Relaxed structures from a DFT study of the bcc W(110) / 4 atomic planes of bcc Ta(110) / fcc Cu(111) junction

They can include metastable forms and reference structures, such as a clean host or a free molecule. Learned potentials proposed many of the starting structures, and made any amorphous part.

The stack (Cu45Ta28W35), relaxed in r2SCAN under constraints:
108
Lattice="4.4966 0 0 -2.2483 11.2184 0 0 0 42" pbc="T T F"
W 2.248 0 6.5
W 0 1.603 6.5
W 2.248 3.205 6.5
W 0 4.808 6.5
W 2.248 6.411 6.5
W 0 8.013 6.5
W 2.248 9.616 6.5
W 0 0 8.728
W 2.248 1.603 8.728
W 0 3.205 8.728
W 2.248 4.808 8.728
W 0 6.411 8.728
W 2.248 8.013 8.728
W 0 9.616 8.728
W 2.248 0 10.96
W 0 1.603 10.96
W 2.248 3.205 10.96
W 0 4.808 10.96
W 2.248 6.411 10.96
W 0 8.013 10.96
W 2.248 9.616 10.96
W 0 0 13.18
W 2.248 1.603 13.18
W 0 3.205 13.18
W 2.248 4.808 13.18
W 0 6.411 13.18
W 2.248 8.013 13.18
W 0 9.616 13.18
W 2.248 0 15.393
W 0 1.602 15.394
W 2.248 3.205 15.393
W 0 4.808 15.393
W 2.248 6.411 15.393
W 0 8.013 15.394
W 2.248 9.616 15.393
Ta 0 0.001 17.694
Ta 2.248 1.603 17.694
Ta 0 3.206 17.694
Ta 2.249 4.808 17.694
Ta 0 6.411 17.693
Ta 2.249 8.013 17.693
Ta 0 9.616 17.694
Ta 2.249 0.001 20.12
Ta 0 1.603 20.122
Ta 2.248 3.205 20.12
Ta 0 4.808 20.119
Ta 2.249 6.411 20.12
Ta 0 8.014 20.12
Ta 2.248 9.617 20.119
Ta 0.007 0 22.524
Ta 2.26 1.602 22.525
Ta 0.008 3.204 22.523
Ta 2.246 4.804 22.521
Ta -0.01 6.408 22.519
Ta 2.239 8.014 22.519
Ta -0.002 9.618 22.521
Ta 0.045 1.601 24.946
Ta 2.208 6.409 24.936
Ta -0.041 8.016 24.936
Ta 2.276 0 24.958
Ta 2.278 3.203 24.956
Ta -0.009 4.804 24.957
Ta 2.237 9.619 24.958
Cu 3.113 1.611 27.224
Cu -0.87 6.594 27.209
Cu 1.381 7.847 27.207
Cu 0.927 0.352 27.259
Cu 0.921 2.87 27.256
Cu 3.318 4.114 27.299
Cu 1.248 5.351 27.271
Cu -0.992 9.092 27.268
Cu 1.078 10.328 27.3
Cu 4.075 0.386 29.348
Cu 1.811 1.618 29.337
Cu -0.424 2.85 29.349
Cu -0.318 5.346 29.335
Cu 1.974 6.602 29.318
Cu -0.273 7.852 29.317
Cu 1.935 9.106 29.333
Cu 1.868 4.091 29.353
Cu -0.376 10.362 29.351
Cu 2.663 0.378 31.404
Cu 0.413 1.62 31.404
Cu 2.664 2.861 31.406
Cu 0.426 4.106 31.402
Cu 2.692 5.355 31.39
Cu 0.457 6.604 31.383
Cu 2.706 7.853 31.383
Cu 0.444 9.102 31.389
Cu -1.822 10.351 31.4
Cu 1.223 0.383 33.442
Cu 3.471 1.63 33.442
Cu 1.223 2.876 33.442
Cu 3.471 4.123 33.442
Cu 1.223 5.369 33.442
Cu -1.026 6.616 33.442
Cu 1.223 7.862 33.442
Cu -1.026 9.109 33.442
Cu 1.223 10.355 33.442
Cu 4.267 0.383 35.496
Cu 2.019 1.63 35.496
Cu -0.23 2.876 35.496
Cu 2.019 4.123 35.496
Cu -0.23 5.369 35.496
Cu 2.019 6.616 35.496
Cu -0.23 7.862 35.496
Cu 2.019 9.109 35.496
Cu -0.23 10.355 35.496

The stack (Cu45Ta28W35), relaxed in r2SCAN under constraints:
108
Lattice="4.4966 0 0 -2.2483 11.2184 0 0 0 42" pbc="T T F"
W 2.248 0 6.5
W 0 1.603 6.5
W 2.248 3.205 6.5
W 0 4.808 6.5
W 2.248 6.411 6.5
W 0 8.013 6.5
W 2.248 9.616 6.5
W 0 0 8.728
W 2.248 1.603 8.728
W 0 3.205 8.728
W 2.248 4.808 8.728
W 0 6.411 8.728
W 2.248 8.013 8.728
W 0 9.616 8.728
W 2.248 0 10.96
W 0 1.603 10.96
W 2.249 3.205 10.96
W 0 4.808 10.96
W 2.248 6.411 10.96
W 0 8.013 10.96
W 2.248 9.616 10.96
W 0 0 13.181
W 2.249 1.603 13.18
W 0 3.205 13.181
W 2.249 4.808 13.181
W 0 6.411 13.18
W 2.249 8.013 13.18
W 0 9.616 13.181
W 2.249 0.001 15.394
W 0 1.603 15.394
W 2.249 3.206 15.394
W 0.001 4.808 15.394
W 2.249 6.411 15.394
W 0.001 8.014 15.394
W 2.249 9.616 15.394
Ta 0 0 17.695
Ta 2.248 1.603 17.694
Ta 0 3.206 17.694
Ta 2.248 4.808 17.694
Ta 0 6.411 17.694
Ta 2.249 8.013 17.694
Ta 0 9.616 17.695
Ta 2.248 0.002 20.12
Ta 0 1.604 20.121
Ta 2.247 3.207 20.121
Ta 0 4.809 20.12
Ta 2.249 6.412 20.12
Ta 0 8.015 20.122
Ta 2.248 9.617 20.121
Ta 0.002 0.001 22.523
Ta 2.258 1.603 22.524
Ta 0.011 3.205 22.524
Ta 2.252 4.807 22.522
Ta -0.007 6.408 22.521
Ta 2.237 8.013 22.522
Ta -0.007 9.618 22.522
Ta 0.039 1.603 24.949
Ta 2.29 3.204 24.946
Ta -0.045 8.014 24.936
Ta 2.255 0.003 24.962
Ta 0.013 4.806 24.958
Ta 2.222 6.408 24.95
Ta 2.218 9.62 24.95
Cu 3.126 1.794 27.229
Cu 0.87 3.059 27.224
Cu -0.934 6.789 27.243
Cu 1.393 8.037 27.203
Cu -0.917 9.287 27.237
Cu 0.994 0.544 27.282
Cu 3.223 4.312 27.274
Cu 1.147 5.551 27.294
Cu 1.17 10.525 27.293
Cu 1.807 1.822 29.336
Cu -0.443 3.049 29.335
Cu -0.357 5.529 29.348
Cu 1.947 6.788 29.333
Cu -0.279 8.043 29.326
Cu 1.952 9.298 29.333
Cu -0.349 10.557 29.347
Cu 4.089 0.588 29.351
Cu 1.836 4.282 29.351
Cu 1.073 0.563 31.403
Cu 3.305 1.813 31.404
Cu 1.056 3.061 31.404
Cu 3.319 4.311 31.403
Cu 1.091 5.562 31.401
Cu -1.142 6.806 31.398
Cu 1.113 8.047 31.397
Cu -1.14 9.287 31.398
Cu 1.093 10.531 31.401
Cu 2.543 0.559 33.445
Cu 0.294 1.805 33.445
Cu 2.543 3.052 33.445
Cu 0.294 4.298 33.445
Cu 2.543 5.545 33.445
Cu 0.294 6.791 33.445
Cu 2.543 8.038 33.445
Cu 0.294 9.284 33.445
Cu -1.954 10.531 33.445
Cu 3.995 0.559 35.5
Cu 1.746 1.805 35.5
Cu -0.502 3.052 35.5
Cu 1.746 4.298 35.5
Cu -0.502 5.545 35.5
Cu 1.746 6.791 35.5
Cu -0.502 8.038 35.5
Cu 1.746 9.284 35.5
Cu -0.502 10.531 35.5

The stack (Cu43Ta28W35), relaxed in r2SCAN under constraints:
106
Lattice="4.4966 0 0 -2.2483 11.2184 0 0 0 42" pbc="T T F"
W 2.248 0 6.5
W 0 1.603 6.5
W 2.248 3.205 6.5
W 0 4.808 6.5
W 2.248 6.411 6.5
W 0 8.013 6.5
W 2.248 9.616 6.5
W 0 0 8.728
W 2.248 1.603 8.728
W 0 3.205 8.728
W 2.248 4.808 8.728
W 0 6.411 8.728
W 2.248 8.013 8.728
W 0 9.616 8.728
W 2.249 0 10.96
W 0 1.603 10.96
W 2.248 3.205 10.96
W 0 4.808 10.96
W 2.248 6.41 10.96
W 0 8.013 10.96
W 2.249 9.616 10.96
W 0.001 0 13.179
W 2.249 1.603 13.179
W 0.001 3.205 13.179
W 2.249 4.808 13.179
W 0.001 6.41 13.179
W 2.249 8.013 13.179
W 0.001 9.616 13.179
W 2.25 0 15.392
W 0.002 1.603 15.392
W 2.25 3.206 15.393
W 0.001 4.808 15.393
W 2.25 6.41 15.393
W 0.002 8.013 15.392
W 2.25 9.616 15.392
Ta 0 0 17.691
Ta 2.249 1.603 17.692
Ta 0.001 3.206 17.693
Ta 2.249 4.808 17.693
Ta 0.001 6.41 17.693
Ta 2.249 8.013 17.692
Ta 0 9.616 17.691
Ta 2.246 0.001 20.117
Ta 0 1.604 20.117
Ta 2.25 3.207 20.12
Ta 0.002 4.808 20.123
Ta 2.249 6.41 20.121
Ta 0 8.013 20.118
Ta 2.247 9.616 20.117
Ta 4.489 0.002 22.529
Ta 2.246 1.605 22.532
Ta 0.005 3.204 22.537
Ta 2.257 4.808 22.54
Ta 0.005 6.412 22.537
Ta 2.246 8.011 22.532
Ta -0.008 9.614 22.529
Ta 2.231 0.001 24.919
Ta -0.006 1.601 24.949
Ta 2.26 3.2 24.948
Ta 0.02 4.808 24.928
Ta 2.261 6.416 24.945
Ta -0.004 8.016 24.949
Ta 2.231 9.616 24.921
Cu 2.182 1.551 27.07
Cu 0.121 3.239 27.064
Cu 2.423 4.812 27.056
Cu 0.128 6.38 27.064
Cu 2.199 8.058 27.071
Cu -0.154 9.657 27.06
Cu 2.09 11.18 27.059
Cu 0.975 4.822 29.038
Cu 3.469 1.095 29.111
Cu 1.119 2.339 29.14
Cu 3.269 3.573 29.085
Cu 3.263 6.075 29.08
Cu 1.109 7.307 29.139
Cu -1.034 8.553 29.118
Cu 1.276 9.795 29.058
Cu -0.969 11.069 29.054
Cu 0.314 3.576 31.149
Cu 2.544 4.824 31.139
Cu 0.311 6.071 31.148
Cu -1.859 9.817 31.144
Cu 0.39 11.048 31.143
Cu 0.379 1.069 31.161
Cu 2.601 2.319 31.162
Cu 2.597 7.327 31.162
Cu 0.377 8.577 31.163
Cu 1.809 1.078 33.196
Cu -0.439 2.325 33.196
Cu 1.809 3.571 33.196
Cu -0.439 4.818 33.196
Cu 1.809 6.064 33.196
Cu -0.439 7.311 33.196
Cu 1.809 8.557 33.196
Cu -0.439 9.804 33.196
Cu 1.809 11.05 33.196
Cu 3.261 1.078 35.25
Cu 1.013 2.325 35.25
Cu 3.261 3.571 35.25
Cu 1.013 4.818 35.25
Cu 3.261 6.064 35.25
Cu 1.013 7.311 35.25
Cu -1.235 8.557 35.25
Cu 1.013 9.804 35.25
Cu -1.235 11.05 35.25

The stack (Cu44Ta28W35), relaxed in r2SCAN under constraints:
107
Lattice="4.4966 0 0 -2.2483 11.2184 0 0 0 42" pbc="T T F"
W 2.248 0 6.5
W 0 1.603 6.5
W 2.248 3.205 6.5
W 0 4.808 6.5
W 2.248 6.411 6.5
W 0 8.013 6.5
W 2.248 9.616 6.5
W 0 0 8.728
W 2.248 1.603 8.728
W 0 3.205 8.728
W 2.248 4.808 8.728
W 0 6.411 8.728
W 2.248 8.013 8.728
W 0 9.616 8.728
W 2.248 0 10.96
W 0 1.603 10.96
W 2.248 3.205 10.96
W 0 4.808 10.959
W 2.248 6.411 10.96
W 0 8.013 10.96
W 2.248 9.616 10.96
W 0 0 13.179
W 2.248 1.603 13.179
W 0 3.205 13.179
W 2.248 4.808 13.179
W 0 6.411 13.179
W 2.248 8.014 13.179
W 0 9.616 13.179
W 2.249 0 15.394
W 0 1.602 15.393
W 2.248 3.205 15.392
W 0 4.808 15.391
W 2.248 6.411 15.392
W -0.001 8.014 15.393
W 2.248 9.616 15.394
Ta 0.001 0 17.697
Ta 2.25 1.601 17.692
Ta 0.001 3.203 17.69
Ta 2.248 4.808 17.688
Ta -0.001 6.414 17.69
Ta 2.247 8.016 17.692
Ta 0 9.617 17.697
Ta 2.251 0 20.13
Ta 0.004 1.599 20.125
Ta 2.249 3.202 20.111
Ta -0.001 4.808 20.105
Ta 2.246 6.415 20.11
Ta -0.003 8.018 20.124
Ta 2.248 9.618 20.13
Ta 2.246 1.59 22.539
Ta -0.001 3.201 22.505
Ta 2.246 4.809 22.501
Ta -0.001 6.418 22.505
Ta 2.252 8.027 22.537
Ta 0.004 9.626 22.555
Ta 2.249 11.208 22.555
Ta -0.006 1.604 24.908
Ta 2.242 3.215 24.918
Ta -0.005 4.813 24.912
Ta 2.25 6.409 24.918
Ta 0.009 8.012 24.914
Ta 2.258 9.614 25.018
Ta -0.001 11.214 25.019
Cu 4.181 0.17 27.143
Cu 1.743 1.609 27.13
Cu 3.802 2.857 27.148
Cu 2.739 7.977 27.142
Cu 1.215 4.184 27.2
Cu 3.182 5.376 27.2
Cu 0.642 6.702 27.156
Cu 0.341 9.418 27.154
Cu 1.202 0.379 29.207
Cu 3.44 1.61 29.211
Cu -1.019 6.685 29.241
Cu 1.21 7.94 29.21
Cu -1.053 9.161 29.228
Cu 1.193 2.87 29.253
Cu 3.463 4.132 29.275
Cu 1.233 5.433 29.271
Cu 1.202 10.382 29.274
Cu 4.263 0.411 31.299
Cu 2.009 1.651 31.294
Cu -0.252 2.897 31.306
Cu 1.993 4.15 31.306
Cu -0.25 5.403 31.302
Cu 2.009 6.657 31.298
Cu -0.232 7.897 31.295
Cu 2.014 9.136 31.303
Cu -0.244 10.383 31.303
Cu 2.8 0.42 33.344
Cu 0.552 1.666 33.344
Cu 2.8 2.913 33.344
Cu 0.552 4.159 33.344
Cu 2.8 5.406 33.344
Cu 0.552 6.652 33.344
Cu 2.8 7.899 33.344
Cu 0.552 9.145 33.344
Cu -1.697 10.391 33.344
Cu 1.348 0.42 35.399
Cu 3.596 1.666 35.399
Cu 1.348 2.913 35.399
Cu 3.596 4.159 35.399
Cu 1.348 5.406 35.399
Cu -0.9 6.652 35.399
Cu 1.348 7.899 35.399
Cu -0.9 9.145 35.399
Cu 1.348 10.391 35.399

One of the parted halves (W35), relaxed in r2SCAN with the first 14 atoms held:
35
Lattice="4.4966 0 0 -2.2483 11.2184 0 0 0 42" pbc="T T F"
W 2.248 0 6.5
W 0 1.603 6.5
W 2.248 3.205 6.5
W 0 4.808 6.5
W 2.248 6.411 6.5
W 0 8.013 6.5
W 2.248 9.616 6.5
W 0 0 8.728
W 2.248 1.603 8.728
W 0 3.205 8.728
W 2.248 4.808 8.728
W 0 6.411 8.728
W 2.248 8.013 8.728
W 0 9.616 8.728
W 2.248 0 10.957
W 0 1.603 10.958
W 2.248 3.206 10.958
W 0 4.808 10.957
W 2.248 6.411 10.958
W 0 8.014 10.958
W 2.248 9.616 10.957
W 0 0 13.192
W 2.248 1.603 13.192
W 0 3.206 13.193
W 2.248 4.809 13.193
W 0 6.411 13.193
W 2.248 8.014 13.193
W 0 9.616 13.192
W 2.248 0.001 15.333
W 0 1.603 15.333
W 2.248 3.206 15.333
W 0 4.808 15.334
W 2.248 6.412 15.333
W 0 8.015 15.333
W 2.248 9.617 15.334

One of the parted halves (Cu45Ta28), relaxed in r2SCAN with the first 18 atoms held:
73
Lattice="4.4966 0 0 -2.2483 11.2184 0 0 0 42" pbc="T T F"
Cu 1.223 0.383 33.442
Cu 3.471 1.63 33.442
Cu 1.223 2.876 33.442
Cu 3.471 4.123 33.442
Cu 1.223 5.369 33.442
Cu -1.026 6.616 33.442
Cu 1.223 7.862 33.442
Cu -1.026 9.109 33.442
Cu 1.223 10.355 33.442
Cu 4.267 0.383 35.496
Cu 2.019 1.63 35.496
Cu -0.23 2.876 35.496
Cu 2.019 4.123 35.496
Cu -0.23 5.369 35.496
Cu 2.019 6.616 35.496
Cu -0.23 7.862 35.496
Cu 2.019 9.109 35.496
Cu -0.23 10.355 35.496
Ta 4.489 0.003 17.774
Ta 2.241 1.605 17.773
Ta -0.007 3.207 17.774
Ta 2.242 4.811 17.774
Ta -0.006 6.414 17.773
Ta 2.242 8.015 17.773
Ta -0.007 9.618 17.774
Ta 2.243 0.003 20.129
Ta -0.004 1.605 20.13
Ta 2.244 3.207 20.129
Ta -0.007 4.811 20.128
Ta 2.239 6.414 20.129
Ta -0.01 8.016 20.129
Ta 2.24 9.619 20.128
Ta 0 0.004 22.515
Ta 2.253 1.606 22.516
Ta 0.001 3.207 22.515
Ta 2.239 4.808 22.511
Ta -0.018 6.411 22.511
Ta 2.231 8.017 22.511
Ta -0.01 9.62 22.512
Ta 0.034 1.605 24.945
Ta 2.205 6.411 24.934
Ta -0.045 8.017 24.934
Ta 2.267 0.003 24.955
Ta 2.268 3.207 24.954
Ta -0.015 4.807 24.956
Ta 2.231 9.621 24.955
Cu 3.115 1.611 27.225
Cu -0.877 6.595 27.208
Cu 1.373 7.849 27.206
Cu 0.928 0.354 27.259
Cu 0.923 2.869 27.258
Cu 3.318 4.113 27.298
Cu 1.245 5.351 27.269
Cu -0.997 9.093 27.265
Cu 1.077 10.33 27.297
Cu 4.074 0.384 29.348
Cu 1.811 1.617 29.338
Cu -0.423 2.849 29.35
Cu -0.32 5.346 29.334
Cu 1.97 6.6 29.316
Cu -0.276 7.851 29.315
Cu 1.932 9.105 29.332
Cu -0.378 10.36 29.35
Cu 1.868 4.091 29.352
Cu 2.664 0.378 31.405
Cu 0.413 1.619 31.405
Cu 2.664 2.86 31.406
Cu 0.426 4.106 31.402
Cu 2.692 5.355 31.39
Cu 0.456 6.603 31.382
Cu 2.705 7.852 31.382
Cu 0.444 9.101 31.389
Cu -1.822 10.35 31.4

One of the parted halves (Ta28W35), relaxed in r2SCAN with the first 14 atoms held:
63
Lattice="4.4966 0 0 -2.2483 11.2184 0 0 0 42" pbc="T T F"
W 2.248 0 6.5
W 0 1.603 6.5
W 2.248 3.205 6.5
W 0 4.808 6.5
W 2.248 6.411 6.5
W 0 8.013 6.5
W 2.248 9.616 6.5
W 0 0 8.728
W 2.248 1.603 8.728
W 0 3.205 8.728
W 2.248 4.808 8.728
W 0 6.411 8.728
W 2.248 8.013 8.728
W 0 9.616 8.728
W 2.248 0 10.96
W 0 1.603 10.96
W 2.248 3.205 10.96
W 0 4.808 10.96
W 2.248 6.411 10.96
W 0 8.013 10.96
W 2.248 9.616 10.96
W 0 0 13.18
W 2.248 1.603 13.18
W 0 3.205 13.18
W 2.248 4.808 13.18
W 0 6.411 13.18
W 2.248 8.013 13.18
W 0 9.616 13.18
W 2.248 0 15.394
W 0 1.603 15.394
W 2.248 3.206 15.394
W -0.001 4.808 15.394
W 2.248 6.411 15.394
W 0 8.013 15.394
W 2.248 9.616 15.394
Ta 0 0 17.694
Ta 2.248 1.603 17.694
Ta -0.001 3.206 17.694
Ta 2.247 4.808 17.694
Ta -0.001 6.411 17.694
Ta 2.248 8.014 17.694
Ta 0 9.616 17.694
Ta 2.249 0.001 20.125
Ta 0 1.603 20.125
Ta 2.247 3.206 20.124
Ta -0.002 4.808 20.124
Ta 2.246 6.411 20.124
Ta -0.001 8.014 20.124
Ta 2.249 9.616 20.125
Ta 0.001 0.001 22.531
Ta 2.249 1.603 22.531
Ta -0.001 3.206 22.53
Ta 2.246 4.808 22.53
Ta -0.003 6.411 22.529
Ta 2.247 8.014 22.53
Ta 0 9.616 22.53
Ta 2.249 0 24.882
Ta 0.001 1.603 24.882
Ta 2.247 3.206 24.882
Ta -0.003 4.808 24.882
Ta 2.244 6.411 24.882
Ta -0.003 8.013 24.882
Ta 2.248 9.616 24.882

One of the parted halves (Cu45), relaxed in r2SCAN with the first 18 atoms held:
45
Lattice="4.4966 0 0 -2.2483 11.2184 0 0 0 42" pbc="T T F"
Cu 1.223 0.383 33.442
Cu 3.471 1.63 33.442
Cu 1.223 2.876 33.442
Cu 3.471 4.123 33.442
Cu 1.223 5.369 33.442
Cu -1.026 6.616 33.442
Cu 1.223 7.862 33.442
Cu -1.026 9.109 33.442
Cu 1.223 10.355 33.442
Cu 4.267 0.383 35.496
Cu 2.019 1.63 35.496
Cu -0.23 2.876 35.496
Cu 2.019 4.123 35.496
Cu -0.23 5.369 35.496
Cu 2.019 6.616 35.496
Cu -0.23 7.862 35.496
Cu 2.019 9.109 35.496
Cu -0.23 10.355 35.496
Cu 1.088 0.401 27.319
Cu 3.337 1.647 27.319
Cu 1.09 2.894 27.32
Cu 3.339 4.14 27.319
Cu 1.09 5.387 27.318
Cu -1.16 6.633 27.319
Cu 1.088 7.88 27.319
Cu -1.161 9.126 27.319
Cu 1.087 10.373 27.319
Cu 4.131 0.392 29.347
Cu 1.883 1.638 29.346
Cu -0.365 2.885 29.347
Cu 1.883 4.132 29.346
Cu -0.365 5.378 29.346
Cu 1.883 6.624 29.347
Cu -0.365 7.871 29.347
Cu 1.882 9.118 29.347
Cu -0.365 10.364 29.347
Cu 2.677 0.388 31.394
Cu 0.428 1.634 31.394
Cu 2.677 2.881 31.395
Cu 0.429 4.127 31.394
Cu 2.677 5.374 31.394
Cu 0.429 6.62 31.395
Cu 2.677 7.867 31.395
Cu 0.428 9.113 31.395
Cu -1.82 10.359 31.395
